Relaxed structures from a DFT study of an O vacancy near the interface of orthorhombic Hf0.5Zr0.5O2(100) on amorphous Al2O3

They can include metastable forms and reference structures, such as a clean host or a free molecule. Learned potentials proposed many of the starting structures, and made any amorphous part.

A periodic cell (Al108Hf50O361Zr50, charge +2), relaxed in HSE06:
569
Lattice="11.3553 11.343 0 -11.2586 11.343 0 0 0 24.4208" pbc="T T T"
O -7.687 8.174 0.112
O 3.612 8.168 0.125
O -3.785 8.67 0.095
O 7.525 8.678 0.112
O -6.826 10.773 0.089
O 4.48 10.765 0.107
O -5.046 12.931 0.106
O 6.255 12.931 0.122
O -4.149 15.305 0.078
O 7.15 15.307 0.089
O 1.375 3.389 0.167
O -2.682 6.101 0.162
O 1.438 14.734 0.19
O -6.559 15.831 0.236
O 4.741 15.829 0.242
O -2.632 17.45 0.178
O -1.239 10.067 0.385
O 10.069 10.078 0.388
O -0.176 6.451 0.515
O -9.505 10.992 0.521
O 1.806 10.985 0.519
O -2.303 13.525 0.473
O 8.991 13.522 0.467
O -0.126 17.802 0.524
Zr -4.899 11.1 0.938
Zr 6.408 11.1 0.952
Zr -2.44 4.253 1.147
Zr 4.145 6.376 1.056
Zr -9.351 12.981 1.133
Zr 1.96 12.975 1.144
Zr 4.191 17.724 1.052
Zr -0.21 8.308 1.221
Zr -2.391 15.597 1.152
Zr -0.162 19.662 1.224
Hf 1.074 5.061 1.416
Hf 1.123 16.408 1.423
Hf -3.757 7.211 1.494
Hf -8.066 9.73 1.453
Hf 3.24 9.726 1.468
Hf -1.397 11.959 1.546
Hf 9.909 11.962 1.548
Hf -5.719 14.38 1.466
Hf 5.584 14.382 1.476
Hf -3.71 18.558 1.507
O -7.484 13.168 1.806
O 3.823 13.165 1.823
O -3.157 10.956 1.959
O 8.152 10.959 1.969
O -0.663 4.04 2.075
O 1.527 8.609 2.075
O -0.613 15.39 2.081
O 1.581 19.951 2.071
O -5.382 6.19 2.236
O 5.919 6.196 2.248
O -1.861 7.925 2.414
O -1.812 19.271 2.424
O 0.408 1.148 2.49
O 2.792 5.646 2.525
O -6.228 10.219 2.461
O 5.079 10.217 2.477
O 0.455 12.488 2.49
O 2.842 16.991 2.527
O -3.956 14.76 2.574
O 7.352 14.758 2.582
O -7.456 8.005 2.729
O 3.846 8.007 2.745
O -5.208 12.563 2.711
O 6.095 12.564 2.731
O 1.622 3.405 2.788
O -2.942 5.672 2.79
O 1.669 14.747 2.801
O -2.898 17.017 2.801
O -0.76 10.297 2.869
O -0.705 21.64 2.862
O 0.377 6.412 3.095
O -4.211 8.552 3.091
O 7.098 8.553 3.109
O -8.663 10.953 3.112
O 2.641 10.957 3.118
O 0.427 17.757 3.103
O -1.869 13.124 3.203
O 9.437 13.121 3.207
O -6.379 15.299 3.216
O 4.927 15.302 3.224
Zr -2.521 9.658 3.693
Zr 8.794 9.664 3.7
Zr -6.917 11.982 3.715
Zr 4.388 11.978 3.729
Zr -0.166 2.896 3.774
Zr 2.104 7.429 3.784
Zr -0.119 14.238 3.776
Zr 2.158 18.775 3.778
Zr -4.717 5.131 3.856
Zr -4.673 16.475 3.859
Hf 3.071 4.088 4.109
Hf -1.426 6.373 4.068
Hf -5.983 8.653 4.076
Hf 5.324 8.653 4.086
Hf -10.506 10.905 4.089
Hf 0.795 10.899 4.095
Hf -3.704 13.193 4.073
Hf 7.603 13.192 4.085
Hf 3.118 15.433 4.117
Hf -1.38 17.721 4.069
O -3.567 11.125 4.632
O 7.724 11.119 4.636
O -8.067 13.372 4.631
O 3.244 13.372 4.647
O 1.002 20.214 4.646
O -1.29 4.347 4.67
O -5.854 6.62 4.707
O 5.457 6.623 4.716
O 0.958 8.868 4.657
O -1.242 15.693 4.671
O 0.156 1.291 5.128
O 2.42 5.831 5.126
O -2.086 8.108 5.082
O -6.612 10.396 5.112
O 4.694 10.394 5.127
O 0.203 12.63 5.123
O 2.464 17.177 5.128
O -2.041 19.454 5.091
O -4.317 14.887 5.192
O 6.982 14.887 5.201
O 1.32 3.552 5.409
O -3.206 5.836 5.374
O -7.746 8.129 5.375
O 3.558 8.128 5.39
O -0.921 10.373 5.443
O 10.38 10.381 5.43
O -5.443 12.646 5.377
O 5.869 12.64 5.414
O 1.364 14.896 5.416
O -3.16 17.183 5.387
O -0.168 6.585 5.805
O -4.673 8.87 5.789
O 6.626 8.867 5.814
O -9.21 11.102 5.829
O 2.1 11.1 5.835
O -2.406 13.388 5.822
O 8.903 13.39 5.823
O -6.904 15.651 5.842
O -0.127 17.931 5.806
O 4.394 15.647 5.851
Zr -2.561 4.093 6.408
Zr 4.233 6.364 6.401
Zr -0.299 8.634 6.394
Zr -4.791 10.904 6.377
Zr 6.52 10.894 6.391
Zr -9.297 13.135 6.398
Zr 2 13.134 6.398
Zr -2.51 15.435 6.402
Zr 4.28 17.714 6.397
Zr -0.242 19.986 6.378
Hf 0.965 5.148 6.713
Hf -3.54 7.429 6.698
Hf -8.04 9.706 6.727
Hf 3.257 9.703 6.734
Hf -1.285 11.962 6.712
Hf 10.044 11.977 6.709
Hf -5.758 14.224 6.743
Hf 1.003 16.5 6.712
Hf -3.493 18.771 6.714
Hf 5.54 14.227 6.76
O -0.727 4.006 7.307
O -5.226 6.281 7.255
O 6.082 6.288 7.275
O 1.529 8.618 7.317
O -2.994 10.84 7.318
O 8.329 10.845 7.3
O -7.471 13.078 7.305
O 3.823 13.074 7.332
O -0.682 15.35 7.307
O 1.586 19.944 7.288
O 0.464 1.132 7.741
O 2.731 5.676 7.711
O 0.498 12.457 7.725
O 2.775 17.014 7.711
O -1.781 7.957 7.757
O -6.251 10.219 7.79
O 5.046 10.214 7.81
O -3.989 14.771 7.77
O 7.316 14.76 7.78
O -1.725 19.315 7.763
O -2.863 5.686 7.981
O -7.406 7.968 7.992
O 3.894 7.962 8
O -0.673 10.205 8.035
O -5.11 12.51 8.043
O -2.805 17.033 7.998
O -0.58 21.562 8.012
O 1.611 3.406 8.053
O 6.169 12.517 8.116
O 1.653 14.733 8.055
O 0.385 6.306 8.448
O -4.13 8.536 8.441
O 0.427 17.656 8.45
O 7.184 8.552 8.473
O -8.604 10.819 8.497
O 2.696 10.841 8.518
O -1.849 13.128 8.48
O 9.462 13.13 8.475
O -6.343 15.352 8.488
O 4.949 15.369 8.484
Zr -0.195 2.878 9.04
Zr -4.685 5.185 9.006
Zr 2.112 7.387 8.998
Zr 8.91 9.718 9.032
Zr -6.858 11.934 9.04
Zr -0.163 14.221 9.033
Zr -4.614 16.499 9.01
Zr 2.163 18.762 8.986
Zr -2.467 9.712 9.073
Zr 4.416 11.933 9.061
Hf -1.423 6.388 9.341
Hf -10.463 10.838 9.3
Hf 0.803 10.834 9.279
Hf 3.128 15.42 9.319
Hf 3.106 4.021 9.35
Hf -5.913 8.602 9.387
Hf 5.377 8.595 9.363
Hf -3.645 13.197 9.421
Hf 7.677 13.216 9.425
Hf -1.37 17.75 9.357
O -5.921 6.577 9.825
O 5.415 6.566 9.835
O 0.977 8.839 9.948
O 7.794 11.177 9.934
O -8.04 13.333 9.928
O 0.981 20.169 9.923
O -1.266 4.361 9.978
O -3.568 11.181 9.982
O 3.36 13.388 10
O -1.161 15.726 10.009
O 2.471 5.744 10.248
O 2.482 17.129 10.232
O 0.21 1.213 10.318
O 0.277 12.565 10.286
O -1.986 8.114 10.413
O -4.22 14.932 10.367
O 7.021 14.944 10.369
O -1.983 19.483 10.429
O -3.229 5.878 10.538
O -6.534 10.353 10.511
O -7.785 8.12 10.647
O 3.535 8.073 10.63
O 4.746 10.337 10.556
O -0.975 10.443 10.63
O 10.335 10.445 10.626
O -3.172 17.218 10.559
O 1.327 3.512 10.721
O -5.499 12.699 10.719
O 1.384 14.858 10.714
O 5.882 12.654 10.912
O -4.497 8.903 10.998
O 6.699 8.873 11.072
O 8.971 13.387 11.145
O -0.133 6.624 11.166
O -9.174 10.955 11.186
O 2.094 10.974 11.192
O -2.336 13.372 11.171
O -6.871 15.595 11.227
O 4.394 15.695 11.173
O -0.161 17.979 11.199
Zr -9.346 12.937 11.512
Zr 1.929 12.973 11.51
Zr -2.66 4.138 11.639
Zr 4.183 6.296 11.593
Zr -0.252 8.757 11.639
Zr 6.662 10.805 11.637
Zr 4.12 17.719 11.623
Zr -4.77 10.866 11.7
Zr -2.606 15.496 11.661
Zr -0.191 20.117 11.652
Hf 0.889 5.106 11.902
Hf -3.442 7.402 11.949
Hf 0.841 16.424 11.893
Hf 3.285 9.571 12.003
Hf -3.362 18.733 11.976
Hf -7.903 9.585 12.122
Hf 5.287 14.237 12.096
Hf -1.229 11.954 12.19
Hf 10.135 11.997 12.161
Hf -5.888 14.092 12.217
O -5.417 6.858 12.333
O 5.972 6.686 12.4
O -0.808 4.179 12.622
O 2.464 6.028 12.733
O -2.828 10.667 12.712
O 8.481 10.775 12.749
O -7.81 13.337 12.749
O -0.789 15.456 12.667
O 2.391 17.307 12.72
O 1.558 8.565 12.772
O 3.502 13.331 12.752
O 1.551 19.904 12.792
O 0.442 1.689 12.929
O 0.477 12.988 12.928
O 7.098 14.508 12.927
O -4.116 14.74 12.989
O -3.064 5.634 13.073
O -1.625 8.049 13.109
O -0.13 10.349 13.104
O -2.885 17.071 13.135
O -1.611 19.462 13.146
O -0.125 21.725 13.107
O -6.084 9.818 13.186
O -5.107 12.268 13.206
O 4.004 7.931 13.33
O -7.492 7.74 13.417
O 5.725 10.943 13.409
O 7.308 8.372 13.747
O -3.908 8.23 13.825
O -1.827 2.016 13.862
Al -0.304 3.039 13.918
O 1.416 3.937 13.887
Al -5.674 7.802 13.893
O 3.015 10.398 13.894
O -8.429 10.457 13.909
O -1.785 13.285 13.905
O 1.436 15.225 13.903
Al 5.696 7.622 13.98
Al -0.256 14.319 13.959
Al 2.179 7.204 14.056
Al -2.63 9.484 14.079
Al 8.7 9.524 14.083
O 4.449 15.176 14.091
Al 2.158 18.523 14.052
Al 2.909 2.905 14.178
Al 1.269 9.941 14.194
Al 2.948 14.241 14.192
O -6.814 15.123 14.158
Al 1.256 21.267 14.203
Al 7.988 14.017 14.333
Al -3.298 14.027 14.363
O 0.371 6.422 14.464
O 0.353 17.718 14.467
Al -3.641 5.716 14.74
Al -1.119 7.339 14.723
O -5.387 6.08 14.781
Al -4.85 11.653 14.836
Al -3.512 17 14.782
Al -1.079 18.703 14.752
O 5.978 6.029 14.868
Al 6.425 11.407 14.939
Al -7.088 9.947 15.018
Al 4.49 5.124 15.246
Al 4.144 9.942 15.206
Al 4.506 16.53 15.191
O 2.827 5.873 15.319
O 1.706 8.459 15.277
O -3.531 10.515 15.257
O 7.025 12.991 15.328
O 2.801 17.179 15.33
O 1.649 19.778 15.293
O -3.238 4.088 15.373
Al 1.001 4.999 15.395
O -1.24 9.034 15.368
O 7.848 10.459 15.356
O -3.086 15.424 15.435
Al 1.031 16.319 15.406
O -1.177 20.392 15.405
O -6.032 8.521 15.49
O 5.301 8.551 15.485
O -4.22 13.12 15.492
O 2.38 13.418 15.534
O -8.945 13.477 15.536
O -0.487 3.919 15.556
O -10.519 10.984 15.643
O 0.819 10.969 15.636
O -0.411 15.186 15.607
O -2.37 6.555 15.701
O -2.36 17.971 15.736
O -6.239 11.324 15.801
O 5.048 11.292 15.971
O -8.051 9.928 16.539
Al -9.592 12.262 16.502
Al -1.947 3.978 16.615
Al -0.288 9.965 16.566
Al 1.68 12.272 16.552
Al -0.209 21.3 16.6
O 3.194 9.934 16.676
Al -1.834 15.259 16.709
O 4.476 16.231 16.94
O 4.434 4.861 16.99
Al -5.19 8.128 17
Al 2.191 8.597 17.002
Al -3.103 10.273 16.956
Al 8.258 10.261 17.05
Al 2.279 19.973 16.959
Al 6.129 8.145 17.053
Al 7.363 13.269 17.062
O -2.232 2.284 17.166
O 1.204 5.245 17.21
Al -3.91 13.31 17.188
O 1.23 16.581 17.228
O -3.446 8.592 17.309
O -2.165 13.621 17.341
O -4.658 6.432 17.406
O 7.863 8.6 17.398
O -1.501 10.864 17.416
Al 2.942 5.646 17.549
O 9.853 10.883 17.483
Al -6.955 11 17.497
Al 2.978 17.002 17.514
O -4.621 17.79 17.457
Al 4.305 11.019 17.61
O 0.48 1.403 17.742
Al -2.759 6.848 17.674
O -3.97 11.611 17.735
O 6.498 14.543 17.702
Al -2.693 18.203 17.703
O 3.114 7.364 17.801
O 0.682 9.128 17.793
O 7.362 11.623 17.76
O -8.463 11.985 17.843
O 0.475 12.682 17.794
O 3.162 18.721 17.779
O 0.791 20.504 17.82
O -5.941 9.415 17.934
O 2.829 12.041 17.89
O -4.795 14.561 17.856
Al -5.314 16.182 17.935
Al 5.995 16.162 17.869
O -2.327 5.043 17.964
O 5.34 9.403 17.973
O -2.234 16.407 17.989
Al -1.189 1.218 18.158
O -0.987 7.114 18.265
Al -1.19 12.456 18.322
O -0.922 18.499 18.264
Al 0.221 5.834 18.591
Al 0.267 17.202 18.598
O -6.195 11.656 19.002
O 5.107 11.658 19.056
Al -9.618 12.414 19.168
Al 1.67 12.44 19.209
O 3.103 5.331 19.346
Al 0.022 8.313 19.305
O 3.17 16.688 19.322
Al 0.103 19.68 19.317
Al -4.376 11.457 19.445
O 1.213 6.991 19.48
Al 6.931 11.459 19.486
O 1.277 18.343 19.483
Al -6.286 9.201 19.621
O 5.931 16.231 19.637
O -1.147 2.098 19.73
O -3.325 6.778 19.707
Al 5.006 9.189 19.66
O -5.401 16.255 19.695
O -3.268 18.127 19.731
O 1.67 2.825 19.755
O -0.458 4.708 19.756
Al 3.054 7.234 19.807
O -1.041 13.488 19.819
O 1.725 14.196 19.766
O -0.395 16.099 19.798
Al 3.113 18.586 19.778
Al -2.266 5.12 19.948
O -6.298 7.46 19.863
O 4.992 7.453 19.902
O -8.063 9.193 19.857
O 3.224 9.19 19.866
O -2.41 11.547 19.909
O -10.784 11.179 19.98
O 0.526 11.172 19.992
Al -2.204 16.48 19.98
O -1.491 8.89 20.133
O 8.78 11.496 20.071
O -1.422 20.238 20.151
O -3.192 3.691 20.323
Al 3.046 3.857 20.275
Al -4.999 6.416 20.327
O -3.141 15.053 20.329
Al 3.1 15.228 20.271
Al 0.063 3.168 20.394
Al 6.315 6.432 20.361
O -4.876 10.031 20.356
O 6.405 10.021 20.379
Al -6.832 12.408 20.447
O -4.417 12.964 20.364
O 6.838 12.986 20.37
O -6.807 14.162 20.36
O 4.493 14.184 20.386
Al 0.145 14.572 20.445
O -8.504 11.873 20.5
O 2.796 11.884 20.535
Al 4.477 12.43 20.492
Al -4.979 14.706 20.517
Al 6.321 14.719 20.541
Al -2.641 13.341 20.64
Al 8.628 13.302 20.637
Al -9.25 10.23 20.75
Al -1.05 10.569 20.664
Al 10.234 10.594 20.664
Al 2.051 10.231 20.763
O 0.809 8.93 20.971
O 0.882 20.274 20.976
Al -2.407 7.679 21.141
Al -2.348 19.038 21.16
O -1.982 5.98 21.556
O -1.937 17.337 21.587
O 3.024 7.166 21.819
O 3.088 18.512 21.81
O 2.497 4.281 21.953
O -3.57 8.692 22.03
O 7.739 8.703 22.047
O -6.27 11.635 21.964
O 5.037 11.637 21.998
O 2.556 15.645 21.957
O 0.193 2.742 22.108
O -4.901 6.232 22.07
Al -5 10.299 22.11
Al 6.309 10.299 22.128
O 0.273 14.117 22.149
O -4.837 17.586 22.098
O -5.008 14.847 22.317
O 6.297 14.852 22.332
O 0.463 6.346 22.449
Al 0.264 8.102 22.413
O -8.53 10.093 22.423
O 2.773 10.085 22.432
O -1.038 10.556 22.413
O 10.295 10.559 22.417
O -2.509 13.398 22.406
O 8.783 13.398 22.402
Al 0.313 19.465 22.418
O -6.014 8.886 22.544
O 0.514 17.708 22.456
O 5.291 8.883 22.564
Al 2.119 5.89 22.659
Al 2.171 17.254 22.657
Al 3.588 8.545 22.819
Al -7.715 8.552 22.803
Al 1.764 2.966 22.918
O -1.447 7.973 22.897
Al 1.846 14.33 22.942
O -1.395 19.332 22.915
Al -4.724 7.766 23.097
Al 6.59 7.774 23.121
Al -7.629 11.48 23.109
Al 3.671 11.472 23.13
Al -1.252 5.992 23.289
Al -1.197 17.348 23.308
Al -1.132 2.464 23.414
Al -2.474 9.565 23.405
Al 8.838 9.578 23.415
O -3.89 10.858 23.391
O 7.418 10.864 23.41
O -8.546 12.936 23.392
O 2.776 12.943 23.413
Al -3.931 13.829 23.434
Al -1.069 13.815 23.425
Al 7.374 13.826 23.449
Al -5.198 16.315 23.424
Al 6.102 16.317 23.428
O -1.277 4.217 23.782
O 0.799 8.934 23.834
Al 0.226 10.671 23.825
O -1.224 15.569 23.793
O 0.854 20.285 23.844
Al 0.281 22.022 23.825
O -0.183 1.098 24.241
O -0.133 12.431 24.24
O -5.387 6.675 24.33
O 5.923 6.681 24.349
O 2.421 5.822 24.383
O 2.467 17.173 24.384
